Relaxed structures: Fm-3m RbF(100) on Fm-3m PbTe(100)

5 cells of RbF(100) on 4 of PbTe(100), with [031] along [011]; the film is strained by +4.2% and +4.2% in the plane and −1.4% along its normal. The learned potential PET-MAD placed the film on the substrate, for up to three pairs of terminations. DFT then relaxed up to 6 Å on each side of the interface, with the rest of the substrate held and the rest of the film rigid, and the same atoms of each slab alone.

The interface (35 F, 28 Pb, 35 Rb and 28 Te atoms), relaxed in r2SCAN+rVV10:
126
Lattice="9.2034 0 0 0 9.2034 0 0 0 53.76" pbc="T T F"
Te 2.296 2.303 7.157
Te 6.898 2.303 7.157
Te 2.296 6.905 7.157
Te 6.898 6.905 7.157
Pb 4.596 0.011 7.307
Pb 9.198 0.011 7.307
Pb 4.596 4.613 7.307
Pb 9.198 4.613 7.307
Pb 2.304 2.302 10.279
Pb 6.905 2.302 10.279
Pb 2.304 6.903 10.279
Pb 6.905 6.903 10.279
Te 0 4.597 10.378
Te 4.601 4.597 10.378
Te 0 9.199 10.378
Te 4.601 9.199 10.378
Pb 0 0 13.671
Pb 4.602 0 13.671
Te 2.301 2.301 13.671
Te 6.902 2.301 13.671
Pb 0 4.602 13.671
Pb 4.602 4.602 13.671
Te 2.301 6.902 13.671
Te 6.902 6.902 13.671
Te 0 0 16.925
Te 4.602 0 16.925
Pb 2.301 2.301 16.925
Pb 6.902 2.301 16.925
Te 0 4.602 16.925
Te 4.602 4.602 16.925
Pb 2.301 6.902 16.925
Pb 6.902 6.902 16.925
Pb 0 0 20.179
Pb 4.602 0 20.179
Te 2.301 2.301 20.179
Te 6.902 2.301 20.179
Pb 0 4.602 20.179
Pb 4.602 4.602 20.179
Te 2.301 6.902 20.179
Te 6.902 6.902 20.179
Te 0.014 4.583 23.445
Te 0.003 9.181 23.434
Te 4.62 9.188 23.416
Pb 2.292 2.313 23.467
Pb 6.938 2.332 23.549
Te 4.608 4.583 23.51
Pb 2.281 6.849 23.476
Pb 6.934 6.829 23.541
Pb 0.009 9.147 26.432
Pb 4.644 9.142 26.417
Te 2.305 2.235 26.597
Pb 4.561 4.673 26.569
Te 2.339 6.9 26.612
Te 6.927 2.267 26.696
Te 6.896 6.882 26.694
Pb 0.086 4.376 26.927
F 0.218 4.035 29.278
Rb 8.575 0.921 30.002
Rb 3.281 2.675 30.032
Rb 6.746 4.651 29.962
F 4.084 5.441 30.035
Rb 1.283 6.619 30.047
Rb 5.022 8.229 30.025
F 2.177 0.072 30.163
F 5.897 1.774 30.209
F 7.776 7.448 30.212
Rb 2.223 0.018 32.828
F 8.681 1.024 32.779
Rb 5.896 1.846 32.849
F 3.078 2.808 32.795
Rb 0.376 3.725 32.759
F 6.865 4.605 32.769
Rb 4.074 5.519 32.766
F 1.311 6.406 32.802
Rb 7.74 7.394 32.849
F 4.971 8.259 32.801
F 2.223 0.015 35.568
Rb 8.665 0.935 35.568
F 5.904 1.856 35.568
Rb 3.143 2.776 35.568
F 0.382 3.696 35.568
Rb 6.825 4.617 35.568
F 4.064 5.537 35.568
Rb 1.303 6.457 35.568
F 7.745 7.378 35.568
Rb 4.984 8.298 35.568
Rb 2.223 0.015 38.323
F 8.665 0.935 38.323
Rb 5.904 1.856 38.323
F 3.143 2.776 38.323
Rb 0.382 3.696 38.323
F 6.825 4.617 38.323
Rb 4.064 5.537 38.323
F 1.303 6.457 38.323
Rb 7.745 7.378 38.323
F 4.984 8.298 38.323
F 2.223 0.015 41.077
Rb 8.665 0.935 41.077
F 5.904 1.856 41.077
Rb 3.143 2.776 41.077
F 0.382 3.696 41.077
Rb 6.825 4.617 41.077
F 4.064 5.537 41.077
Rb 1.303 6.457 41.077
F 7.745 7.378 41.077
Rb 4.984 8.298 41.077
Rb 2.234 0.024 43.834
Rb 5.915 1.865 43.834
Rb 0.393 3.705 43.834
Rb 4.074 5.546 43.834
Rb 7.756 7.386 43.834
F 8.658 0.936 43.863
F 3.136 2.777 43.863
F 6.817 4.617 43.863
F 1.295 6.458 43.863
F 4.976 8.299 43.863
F 2.22 0.013 46.548
F 5.902 1.854 46.548
F 0.38 3.694 46.548
F 4.061 5.535 46.548
F 7.742 7.376 46.548
Rb 8.665 0.936 46.592
Rb 3.143 2.776 46.592
Rb 6.824 4.617 46.592
Rb 1.302 6.458 46.592
Rb 4.984 8.298 46.592

The strained slab of Fm-3m RbF(100) alone (35 F and 35 Rb atoms), relaxed in r2SCAN+rVV10:
70
Lattice="9.2034 0 0 0 9.2034 0 0 0 30.24" pbc="T T F"
Rb 6.837 4.587 6.846
Rb 8.673 0.908 6.854
F 5.906 1.831 6.894
Rb 3.154 2.743 6.851
F 0.388 3.665 6.896
F 4.072 5.511 6.893
Rb 1.314 6.434 6.852
F 7.758 7.347 6.894
Rb 5.004 8.266 6.853
F 2.231 9.191 6.899
F 8.67 0.908 9.579
Rb 5.917 1.831 9.611
F 3.15 2.751 9.582
Rb 0.399 3.671 9.611
F 6.831 4.59 9.579
Rb 4.078 5.506 9.612
F 1.311 6.428 9.583
Rb 7.761 7.35 9.612
F 4.996 8.272 9.579
Rb 2.238 9.191 9.61
Rb 8.686 0.898 12.37
F 5.925 1.818 12.37
Rb 3.164 2.738 12.37
F 0.403 3.659 12.37
Rb 6.846 4.579 12.37
F 4.085 5.499 12.37
Rb 1.323 6.42 12.37
F 7.766 7.34 12.37
Rb 5.005 8.26 12.37
F 2.244 9.181 12.37
F 8.686 0.898 15.125
Rb 5.925 1.818 15.125
F 3.164 2.738 15.125
Rb 0.403 3.659 15.125
F 6.846 4.579 15.125
Rb 4.085 5.499 15.125
F 1.323 6.42 15.125
Rb 7.766 7.34 15.125
F 5.005 8.26 15.125
Rb 2.244 9.181 15.125
Rb 8.686 0.898 17.879
F 5.925 1.818 17.879
Rb 3.164 2.738 17.879
F 0.403 3.659 17.879
Rb 6.846 4.579 17.879
F 4.085 5.499 17.879
Rb 1.323 6.42 17.879
F 7.766 7.34 17.879
Rb 5.005 8.26 17.879
F 2.244 9.181 17.879
Rb 5.936 1.827 20.636
Rb 0.414 3.668 20.636
Rb 4.095 5.508 20.636
Rb 7.776 7.349 20.636
Rb 2.255 9.19 20.636
F 8.679 0.898 20.665
F 3.157 2.739 20.665
F 6.838 4.58 20.665
F 1.316 6.42 20.665
F 4.997 8.261 20.665
Rb 8.686 0.898 23.394
F 5.923 1.816 23.35
Rb 3.164 2.739 23.394
F 0.401 3.657 23.35
Rb 6.845 4.579 23.394
F 4.082 5.497 23.35
Rb 1.323 6.42 23.394
F 7.763 7.338 23.35
Rb 5.005 8.261 23.394
F 2.241 9.179 23.35
